Relaxed structures: W(110) on ZrO2-ended BaZrO3(001) (cubic perovskite structure)

The metal film is strained to fit the substrate, and the learned potential PET-MAD placed it. DFT then relaxed the substrate's upper half and the film's two nearest planes, with the rest of the film rigid.

The interface (12 Ba, 36 O, 60 W and 12 Zr atoms), relaxed in r2SCAN+rVV10:
120
Lattice="-8.3866 0 0 -4.1933 -12.5798 0 0 0 26.4465" pbc="T T F"
O -10.482 -10.48 5.5
O -6.288 -10.48 5.5
O -6.288 -6.286 5.5
O -2.095 -6.286 5.5
O -6.288 -2.093 5.5
O -2.095 -2.093 5.5
Ba -8.388 -8.39 5.616
Ba -4.195 -8.39 5.616
Ba -8.388 -4.197 5.616
Ba -4.195 -4.197 5.616
Ba -4.195 -0.003 5.616
Ba -0.001 -0.003 5.616
Zr -10.483 -10.483 7.541
O -8.387 -10.483 7.541
Zr -6.29 -10.483 7.541
O -4.193 -10.483 7.541
O -10.483 -8.387 7.541
O -6.29 -8.387 7.541
O -8.387 -6.29 7.541
Zr -6.29 -6.29 7.541
O -4.193 -6.29 7.541
Zr -2.097 -6.29 7.541
O -6.29 -4.193 7.541
O -2.097 -4.193 7.541
O -8.387 -2.097 7.541
Zr -6.29 -2.097 7.541
O -4.193 -2.097 7.541
Zr -2.097 -2.097 7.541
O -6.29 0 7.541
O -2.097 0 7.541
Ba -4.139 -8.497 9.626
Ba -8.478 -8.393 9.621
Ba -8.349 -12.559 9.672
Ba -4.255 -12.55 9.711
O -6.301 -10.673 9.68
O -10.48 -10.495 9.685
O -6.467 -5.929 9.717
Ba -8.441 -4.192 9.672
Ba -4.198 -4.197 9.696
O -6.226 -2.227 9.74
O -2.127 -2.026 9.698
O -10.221 -6.257 9.755
O -6.372 -8.358 11.089
O -4.154 -6.48 11.265
Zr -6.188 -6.458 11.682
Zr -10.469 -10.578 11.777
Zr -6.258 -10.354 11.792
O -4.134 -10.237 11.846
O -8.458 -2.417 11.835
Zr -6.341 -2.115 11.791
Zr -2.115 -1.984 11.786
O -5.915 -12.429 11.928
O -8.431 -10.989 11.875
O -10.049 -8.437 11.903
Zr -2.219 -6.266 11.857
O -2.587 -4.088 11.907
O -4.175 -1.542 11.92
O -6.723 -0.123 11.881
O -8.203 -5.922 12.309
O -5.854 -4.162 12.429
W -9.847 -8.694 14.027
W -3.903 -1.311 14.043
W -5.838 -12.291 14.078
W -8.772 -11.213 14.061
W -3.745 -10.414 14.116
W -8.291 -4.687 14.144
W -2.89 -3.824 14.085
W -6.857 -0.256 14.102
W -7.603 -7.124 14.238
W -8.964 -2.138 14.159
W -4.508 -7.89 14.258
W -5.2 -5.405 14.282
W -6.701 -9.572 14.397
W -6.016 -2.936 14.369
W -2.243 -6.283 14.513
W -4.263 -12.555 16.375
W -7.358 -11.756 16.376
W -10.425 -10.865 16.354
W -5.118 -10.071 16.429
W -8.223 -9.217 16.439
W -2.91 -8.4 16.427
W -5.944 -7.514 16.437
W -6.803 -5.01 16.417
W -1.444 -4.132 16.407
W -4.514 -3.303 16.437
W -7.607 -2.477 16.413
W -2.301 -1.659 16.363
W -5.372 -0.775 16.372
W -8.999 -6.694 16.473
W -3.74 -5.824 16.509
W -5.808 -12.134 18.662
W -8.883 -11.295 18.662
W -3.572 -10.457 18.662
W -6.647 -9.618 18.662
W -9.722 -8.779 18.662
W -4.411 -7.941 18.662
W -7.486 -7.102 18.662
W -2.174 -6.263 18.662
W -5.249 -5.425 18.662
W -8.324 -4.586 18.662
W -3.013 -3.747 18.662
W -6.088 -2.909 18.662
W -0.776 -2.07 18.662
W -3.852 -1.231 18.662
W -6.926 -0.393 18.662
W -4.271 -12.553 20.897
W -7.346 -11.715 20.897
W -10.421 -10.876 20.897
W -5.109 -10.037 20.897
W -8.184 -9.199 20.897
W -2.873 -8.36 20.897
W -5.948 -7.521 20.897
W -9.023 -6.683 20.897
W -3.712 -5.844 20.897
W -6.787 -5.005 20.897
W -1.475 -4.167 20.897
W -4.55 -3.328 20.897
W -7.625 -2.49 20.897
W -2.314 -1.651 20.897
W -5.389 -0.812 20.897

The substrate's slab alone (12 Ba, 36 O and 12 Zr atoms), relaxed in r2SCAN+rVV10:
60
Lattice="-8.3866 0 0 -4.1933 -12.5798 0 0 0 26.4465" pbc="T T F"
O -10.482 -10.48 5.5
O -6.288 -10.48 5.5
O -6.288 -6.286 5.5
O -2.095 -6.286 5.5
O -6.288 -2.093 5.5
O -2.095 -2.093 5.5
Ba -8.388 -8.39 5.616
Ba -4.195 -8.39 5.616
Ba -8.388 -4.197 5.616
Ba -4.195 -4.197 5.616
Ba -4.195 -0.003 5.616
Ba -0.001 -0.003 5.616
Zr -10.483 -10.483 7.541
O -8.387 -10.483 7.541
Zr -6.29 -10.483 7.541
O -4.193 -10.483 7.541
O -10.483 -8.387 7.541
O -6.29 -8.387 7.541
O -8.387 -6.29 7.541
Zr -6.29 -6.29 7.541
O -4.193 -6.29 7.541
Zr -2.097 -6.29 7.541
O -6.29 -4.193 7.541
O -2.097 -4.193 7.541
O -8.387 -2.097 7.541
Zr -6.29 -2.097 7.541
O -4.193 -2.097 7.541
Zr -2.097 -2.097 7.541
O -6.29 0 7.541
O -2.097 0 7.541
O -10.484 -10.484 9.697
O -6.291 -10.484 9.697
O -6.291 -6.291 9.697
O -2.098 -6.291 9.697
O -6.291 -2.098 9.697
O -2.098 -2.098 9.697
Ba -8.387 -8.387 9.779
Ba -4.194 -8.387 9.779
Ba -8.387 -4.194 9.779
Ba -4.194 -4.194 9.779
Ba -4.194 -0.001 9.779
Ba 0 -0.001 9.779
Zr -10.484 -10.485 11.671
O -8.388 -10.485 11.703
Zr -6.291 -10.485 11.671
O -4.194 -10.485 11.703
O -10.485 -8.388 11.702
O -6.292 -8.388 11.702
O -8.388 -6.292 11.703
Zr -6.291 -6.292 11.671
O -4.194 -6.292 11.703
Zr -2.098 -6.292 11.671
O -6.292 -4.195 11.702
O -2.098 -4.195 11.702
O -8.388 -2.098 11.703
Zr -6.291 -2.098 11.671
O -4.194 -2.098 11.703
Zr -2.098 -2.098 11.671
O -6.292 -0.002 11.702
O -2.098 -0.001 11.702

The strained film alone (60 W atoms), relaxed in r2SCAN+rVV10:
60
Lattice="-8.3866 0 0 -4.1933 -12.5798 0 0 0 26.4465" pbc="T T F"
W -6.135 -12.373 13.986
W -9.21 -11.534 13.986
W -3.898 -10.696 13.986
W -6.973 -9.857 13.986
W -10.049 -9.018 13.986
W -4.737 -8.18 13.986
W -7.812 -7.341 13.986
W -2.501 -6.502 13.986
W -5.576 -5.664 13.986
W -8.651 -4.825 13.986
W -3.339 -3.986 13.986
W -6.414 -3.148 13.986
W -1.103 -2.309 13.986
W -4.178 -1.47 13.986
W -7.253 -0.632 13.986
W -7.681 -11.95 16.148
W -10.756 -11.111 16.148
W -5.444 -10.272 16.148
W -8.519 -9.434 16.148
W -3.208 -8.595 16.148
W -6.283 -7.756 16.148
W -9.358 -6.918 16.148
W -4.046 -6.079 16.148
W -7.122 -5.24 16.148
W -1.81 -4.402 16.148
W -4.885 -3.563 16.148
W -7.96 -2.724 16.148
W -2.649 -1.886 16.148
W -5.724 -1.047 16.148
W -0.412 -0.208 16.148
W -6.144 -12.368 18.385
W -9.219 -11.53 18.385
W -3.907 -10.691 18.385
W -6.982 -9.852 18.385
W -10.057 -9.014 18.385
W -4.746 -8.175 18.385
W -7.821 -7.337 18.385
W -2.51 -6.498 18.385
W -5.585 -5.659 18.385
W -8.66 -4.821 18.385
W -3.348 -3.982 18.385
W -6.423 -3.143 18.385
W -1.112 -2.304 18.385
W -4.187 -1.466 18.385
W -7.262 -0.627 18.385
W -7.681 -11.949 20.62
W -10.756 -11.11 20.62
W -5.445 -10.272 20.62
W -8.52 -9.433 20.62
W -3.208 -8.595 20.62
W -6.284 -7.756 20.62
W -9.359 -6.917 20.62
W -4.047 -6.078 20.62
W -7.122 -5.24 20.62
W -1.811 -4.401 20.62
W -4.886 -3.562 20.62
W -7.961 -2.724 20.62
W -2.649 -1.885 20.62
W -5.724 -1.047 20.62
W -0.413 -0.208 20.62
